Relaxed structures: P-4m2 InGaSb2(100) [zincblende (110)] on I-42d ZnSnP2(110)

3 cells of InGaSb2(100) on 2 of ZnSnP2(110), with [011] along [1-10]; the film is strained by +3.6% and +1.8% in the plane and −1.4% along its normal. The learned potential PET-MAD placed the film on the substrate, for up to three pairs of terminations. DFT then relaxed up to 6 Å on each side of the interface, with the rest of the substrate held and the rest of the film rigid, and the same atoms of each slab alone.

The interface (15 Ga, 15 In, 48 P, 30 Sb, 24 Sn and 24 Zn atoms), relaxed in r2SCAN+rVV10:
156
Lattice="4.5909 6.5062 0 -9.2205 6.5062 0 0 0 57.6" pbc="T T F"
P 1.235 3.892 6.747
P -1.08 10.398 6.747
P -1.019 0.788 6.811
P -3.334 7.294 6.811
Zn -0.829 3.083 7.405
Sn -5.507 6.217 7.371
Sn 1.399 6.217 7.371
Zn -3.144 9.589 7.405
Zn 2.241 3.29 8.843
Zn -0.074 9.797 8.843
P -2.381 3.985 8.898
P -4.696 10.491 8.898
Sn -9.19 6.495 8.958
Sn -2.284 6.495 8.958
P -6.864 7.426 9.069
P 0.041 7.426 9.069
P -5.707 4.122 10.857
P 1.199 4.122 10.857
Sn -1.162 3.244 10.974
Zn -5.755 6.502 10.983
Zn 1.151 6.502 10.983
Sn -3.476 9.75 10.974
P -3.501 7.238 11.057
P 3.405 7.238 11.057
P -6.97 7.248 12.87
P -0.065 7.248 12.87
Zn 0 0 12.957
Sn -4.61 3.253 12.957
Sn 2.296 3.253 12.957
P -2.26 4.138 13.044
Zn -2.315 6.506 12.957
P -4.575 10.644 13.044
P -1.102 0.884 14.861
Zn -1.157 3.253 14.948
Sn -5.768 6.506 14.948
Sn 1.138 6.506 14.948
P -3.417 7.391 14.861
Zn -3.472 9.759 14.948
P 1.093 3.995 15.035
P -1.222 10.502 15.035
Sn 0 0 16.938
Zn -4.61 3.253 16.938
Zn 2.296 3.253 16.938
P -2.36 3.995 16.851
Sn -2.315 6.506 16.938
P -4.675 10.502 16.851
P -6.87 7.391 17.025
P 0.036 7.391 17.025
P -5.713 4.138 18.842
P 1.193 4.138 18.842
Sn -1.157 3.253 18.929
Zn -5.768 6.506 18.929
Zn 1.138 6.506 18.929
Sn -3.472 9.759 18.929
P -3.518 7.248 19.016
P 3.388 7.248 19.016
P -6.97 7.248 20.833
P -0.065 7.248 20.833
Zn 0 0 20.92
Sn -4.61 3.253 20.92
Sn 2.296 3.253 20.92
Zn -2.315 6.506 20.92
P -2.26 4.138 21.007
P -4.575 10.644 21.007
P -1.102 0.884 22.823
P -3.417 7.391 22.823
Zn -1.157 3.253 22.91
Sn -5.768 6.506 22.91
Sn 1.138 6.506 22.91
Zn -3.472 9.759 22.91
P 1.093 3.995 22.997
P -1.222 10.502 22.997
P -2.394 4.031 24.767
P -4.675 10.469 24.841
Zn -4.623 3.263 24.917
Sn -2.308 6.53 24.881
Zn -6.932 9.706 24.918
Sn -4.624 12.984 24.864
P -6.857 7.334 25.033
P 0.043 7.404 25.005
Sn -1.157 3.289 26.803
P 1.217 4.061 26.822
P -5.63 4.057 26.92
Zn 1.103 6.382 26.87
P -3.562 7.248 26.945
P 3.302 7.307 26.854
Sn -3.403 9.763 26.909
Zn -5.777 6.429 26.985
Zn -8.843 6.736 28.299
Zn -2.227 6.428 28.628
P -4.668 10.963 28.759
P -2.435 4.046 28.87
P 0.071 6.923 28.908
P -6.788 7.61 28.871
Sn -0.16 9.449 29.066
Sn 2.064 3.671 29.247
Sb -0.892 3.24 30.731
Ga -7.293 7.003 30.997
Ga -0.409 5.896 31.09
Sb -2.719 7.218 31.096
Sb -3.768 11.107 31.098
Ga -1.618 9.583 31.282
In -2.496 2.494 33.004
In -5.84 10.948 33.066
Sb 1.221 6.261 33.153
Sb -6.62 8.208 33.239
In -4.242 6.648 33.323
Sb -4.926 3.903 33.399
Sb -0.938 2.938 35.326
Ga -0.246 5.594 35.324
Sb -4.094 11.524 35.283
Sb -2.458 7.221 35.405
Ga -8.088 7.69 35.417
Ga -1.915 9.873 35.442
In -2.628 2.315 37.554
Sb -4.991 3.92 37.552
Sb 1.143 6.089 37.552
In -4.171 6.653 37.554
Sb -6.534 8.258 37.552
In -5.714 10.99 37.554
Sb -0.946 2.908 39.745
Ga -0.324 5.573 39.744
Sb -2.489 7.246 39.745
Ga -8.001 7.742 39.744
Ga -1.867 9.91 39.744
Sb -4.032 11.583 39.745
In -2.628 2.315 41.937
Sb -4.991 3.92 41.934
Sb 1.143 6.089 41.934
In -4.171 6.653 41.937
Sb -6.534 8.258 41.934
In -5.714 10.99 41.937
Sb -0.946 2.908 44.127
Ga -0.324 5.573 44.126
Sb -2.489 7.246 44.127
Ga -8.001 7.742 44.126
Ga -1.867 9.91 44.126
Sb -4.032 11.583 44.127
In -2.628 2.315 46.319
Sb -4.991 3.92 46.316
Sb 1.143 6.089 46.316
In -4.171 6.653 46.319
Sb -6.534 8.258 46.316
In -5.714 10.99 46.319
Sb -0.891 2.92 48.504
Sb -2.434 7.258 48.504
Sb -3.978 11.595 48.504
Ga -0.284 5.578 48.55
Ga -7.962 7.747 48.55
Ga -1.828 9.916 48.55
In -3.042 2.153 50.119
In -4.585 6.491 50.119
In -6.128 10.828 50.119
Sb -5.154 3.843 50.864
Sb 0.98 6.012 50.864
Sb -6.698 8.18 50.864

The strained slab of P-4m2 InGaSb2(100) [zincblende (110)] alone (15 Ga, 15 In and 30 Sb atoms), relaxed in r2SCAN+rVV10:
60
Lattice="4.5909 6.5062 0 -9.2205 6.5062 0 0 0 33.6" pbc="T T F"
Sb -1.081 2.85 6.719
Sb -2.624 7.187 6.719
Sb -4.167 11.525 6.719
Ga -0.757 5.409 7.558
Ga -8.435 7.578 7.559
Ga -2.301 9.746 7.559
In -2.606 2.317 9.07
In -4.149 6.654 9.07
In -5.692 10.992 9.07
Sb -4.968 3.921 9.24
Sb 1.166 6.09 9.239
Sb -6.511 8.259 9.24
Sb -0.982 2.895 11.351
Ga -0.35 5.562 11.399
Sb -2.525 7.232 11.351
Ga -8.028 7.731 11.399
Ga -1.893 9.899 11.399
Sb -4.068 11.57 11.351
In -2.641 2.314 13.572
Sb -5.004 3.919 13.569
Sb 1.13 6.088 13.569
In -4.184 6.652 13.572
Sb -6.547 8.257 13.569
In -5.727 10.989 13.572
Sb -0.958 2.908 15.762
Ga -0.337 5.572 15.761
Sb -2.502 7.245 15.762
Ga -8.014 7.741 15.761
Ga -1.88 9.909 15.761
Sb -4.045 11.582 15.762
In -2.641 2.314 17.954
Sb -5.004 3.919 17.951
Sb 1.13 6.088 17.951
In -4.184 6.652 17.954
Sb -6.547 8.257 17.951
In -5.727 10.989 17.954
Sb -0.958 2.908 20.144
Ga -0.337 5.572 20.143
Sb -2.502 7.245 20.144
Ga -8.014 7.741 20.143
Ga -1.88 9.909 20.143
Sb -4.045 11.582 20.144
In -2.641 2.314 22.336
Sb -5.004 3.919 22.333
Sb 1.13 6.088 22.333
In -4.184 6.652 22.336
Sb -6.547 8.257 22.333
In -5.727 10.989 22.336
Sb -0.904 2.919 24.521
Sb -2.447 7.257 24.521
Sb -3.99 11.594 24.521
Ga -0.297 5.577 24.567
Ga -7.975 7.746 24.567
Ga -1.841 9.915 24.567
In -4.598 6.49 26.136
In 1.536 8.659 26.136
In -6.141 10.827 26.136
Sb -5.167 3.842 26.881
Sb 0.967 6.011 26.881
Sb -6.71 8.179 26.881

The interface (15 Ga, 15 In, 48 P, 30 Sb, 24 Sn and 24 Zn atoms), relaxed in r2SCAN+rVV10:
156
Lattice="4.5909 6.5062 0 -9.2205 6.5062 0 0 0 57.6" pbc="T T F"
P 1.235 3.892 6.628
P -1.08 10.398 6.628
P -1.019 0.788 6.692
P -3.334 7.294 6.692
Zn -0.829 3.083 7.286
Sn -5.507 6.217 7.253
Sn 1.399 6.217 7.253
Zn -3.144 9.589 7.286
Zn 2.241 3.29 8.724
Zn -0.074 9.797 8.724
P -2.381 3.985 8.78
Sn -9.19 6.495 8.839
Sn -2.284 6.495 8.839
P -4.696 10.491 8.78
P -6.864 7.426 8.95
P 0.041 7.426 8.95
P -5.707 4.122 10.739
P 1.199 4.122 10.739
Sn -1.162 3.244 10.855
Zn -5.755 6.502 10.865
Zn 1.151 6.502 10.865
P -3.501 7.238 10.938
P 3.405 7.238 10.938
Sn -3.476 9.75 10.855
Zn 0 0 12.838
Sn -4.61 3.253 12.838
Sn 2.296 3.253 12.838
Zn -2.315 6.506 12.838
P -6.97 7.248 12.751
P -0.065 7.248 12.751
P -2.26 4.138 12.925
P -4.575 10.644 12.925
P -1.102 0.884 14.742
P -3.417 7.391 14.742
Zn -1.157 3.253 14.829
Sn -5.768 6.506 14.829
Sn 1.138 6.506 14.829
Zn -3.472 9.759 14.829
P 1.093 3.995 14.916
P -1.222 10.502 14.916
P -2.36 3.995 16.733
P -4.675 10.502 16.733
Sn 0 0 16.82
Zn -4.61 3.253 16.82
Zn 2.296 3.253 16.82
Sn -2.315 6.506 16.82
P -6.87 7.391 16.907
P 0.036 7.391 16.907
P -5.713 4.138 18.723
P 1.193 4.138 18.723
Sn -1.157 3.253 18.81
Zn -5.768 6.506 18.81
Zn 1.138 6.506 18.81
Sn -3.472 9.759 18.81
P -3.518 7.248 18.897
P 3.388 7.248 18.897
P -6.97 7.248 20.714
P -0.065 7.248 20.714
Zn 0 0 20.801
Sn -4.61 3.253 20.801
Sn 2.296 3.253 20.801
Zn -2.315 6.506 20.801
P -2.26 4.138 20.888
P -4.575 10.644 20.888
P -1.102 0.884 22.705
P -3.417 7.391 22.705
Zn -1.157 3.253 22.792
Sn -5.768 6.506 22.792
Sn 1.138 6.506 22.792
Zn -3.472 9.759 22.792
P 1.093 3.995 22.879
P -1.222 10.502 22.879
P -4.768 10.519 24.639
P -2.314 3.959 24.737
Zn 0.047 9.696 24.699
Zn 2.217 3.275 24.808
Sn -2.251 6.48 24.751
Sn 4.56 6.525 24.811
P -6.905 7.424 24.861
P 0.112 7.355 24.94
P -5.751 4.148 26.432
Sn -3.478 9.785 26.635
P 1.157 4.143 26.746
Zn -5.754 6.469 26.681
P -3.557 7.258 26.741
Sn -1.21 3.227 26.904
Zn 1.215 6.491 26.948
P 3.486 7.213 27.017
Zn -2.224 6.358 28.402
P -6.597 7.224 28.73
Sn -0.515 9.919 28.719
Zn -8.864 6.495 28.812
P -0.184 7.331 28.762
Sn -6.88 9.781 28.8
P -4.449 10.643 28.784
P -2.618 4.099 28.891
In -2.887 9.522 30.624
Sb -5.23 7.52 30.932
Sb -0.503 0.969 31.124
In -2.61 2.779 31.161
Sb -0.487 7.731 31.276
In 1.684 2.724 31.444
Ga -5.271 5.894 33.098
Sb -2.96 10.942 33.11
Sb -2.852 4.602 33.245
Ga -0.526 5.97 33.288
Ga 4.068 6.025 33.301
Sb 1.77 4.605 33.432
Sb -5.183 7.47 35.327
In -2.86 2.752 35.382
Sb -0.574 7.576 35.419
In -2.906 9.216 35.366
Sb -0.555 1.059 35.454
In 1.774 2.675 35.467
Sb -2.869 4.503 37.592
Sb 1.734 4.503 37.592
Ga -5.172 5.981 37.591
Ga -0.568 5.981 37.591
Ga 4.036 5.981 37.591
Sb -2.882 11.009 37.592
Sb -0.56 1.03 39.781
In -2.865 2.719 39.783
In 1.739 2.718 39.783
Sb -5.177 7.536 39.781
Sb -0.573 7.536 39.781
In -2.877 9.225 39.783
Sb -2.869 4.503 41.974
Sb 1.734 4.503 41.974
Ga -5.172 5.981 41.973
Ga -0.568 5.981 41.973
Ga 4.036 5.981 41.973
Sb -2.882 11.009 41.974
Sb -0.56 1.03 44.163
In -2.865 2.719 44.166
In 1.739 2.718 44.166
Sb -5.177 7.536 44.163
Sb -0.573 7.536 44.163
In -2.877 9.225 44.166
Sb -2.869 4.503 46.356
Sb 1.734 4.503 46.356
Ga -5.172 5.981 46.355
Ga -0.568 5.981 46.355
Ga 4.036 5.981 46.355
Sb -2.882 11.009 46.356
Sb -0.569 1.095 48.496
Sb -5.185 7.601 48.496
Sb -0.582 7.601 48.496
In -2.871 2.785 48.64
In 1.732 2.785 48.64
In -2.884 9.291 48.64
Ga -5.181 5.556 50.168
Ga -0.577 5.556 50.168
Ga -5.194 12.062 50.168
Sb -2.88 4.392 50.997
Sb 1.724 4.392 50.997
Sb -2.893 10.898 50.997

The strained slab of P-4m2 InGaSb2(100) [zincblende (110)] alone (15 Ga, 15 In and 30 Sb atoms), relaxed in r2SCAN+rVV10:
60
Lattice="4.5909 6.5062 0 -9.2205 6.5062 0 0 0 33.6" pbc="T T F"
Sb -0.571 0.84 6.742
Sb -5.187 7.347 6.742
Sb -0.584 7.346 6.742
In -2.874 2.285 7.452
In -7.491 8.791 7.453
In -2.887 8.792 7.453
Sb -2.877 4.559 9.068
Sb 1.728 4.559 9.068
Ga -5.179 6.034 9.056
Ga -0.575 6.034 9.056
Ga 4.029 6.034 9.056
Sb -2.889 11.065 9.069
Sb -0.571 1.031 11.28
In -2.873 2.738 11.265
In 1.731 2.737 11.265
Sb -5.188 7.537 11.28
Sb -0.584 7.537 11.279
In -2.886 9.243 11.266
Sb -2.878 4.511 13.466
Sb 1.726 4.511 13.466
Ga -5.18 5.99 13.464
Ga -0.576 5.99 13.464
Ga 4.028 5.99 13.464
Sb -2.891 11.018 13.466
Sb -0.569 1.039 15.655
In -2.873 2.727 15.658
In 1.731 2.727 15.658
Sb -5.185 7.545 15.655
Sb -0.582 7.545 15.655
In -2.886 9.234 15.658
Sb -2.878 4.511 17.848
Sb 1.726 4.511 17.848
Ga -5.18 5.99 17.847
Ga -0.576 5.99 17.847
Ga 4.028 5.99 17.847
Sb -2.891 11.018 17.848
Sb -0.569 1.039 20.037
In -2.873 2.727 20.04
In 1.731 2.727 20.04
Sb -5.185 7.545 20.037
Sb -0.582 7.545 20.037
In -2.886 9.234 20.04
Sb -2.878 4.511 22.23
Sb 1.726 4.511 22.23
Ga -5.18 5.99 22.229
Ga -0.576 5.99 22.229
Ga 4.028 5.99 22.229
Sb -2.891 11.018 22.23
Sb -0.577 1.104 24.37
Sb -5.194 7.61 24.37
Sb -0.59 7.61 24.37
In -2.88 2.794 24.514
In 1.724 2.794 24.514
In -2.893 9.3 24.514
Ga -5.189 5.565 26.042
Ga -0.586 5.565 26.042
Ga -5.202 12.071 26.042
Sb -2.888 4.401 26.871
Sb 1.716 4.401 26.871
Sb -2.901 10.907 26.871
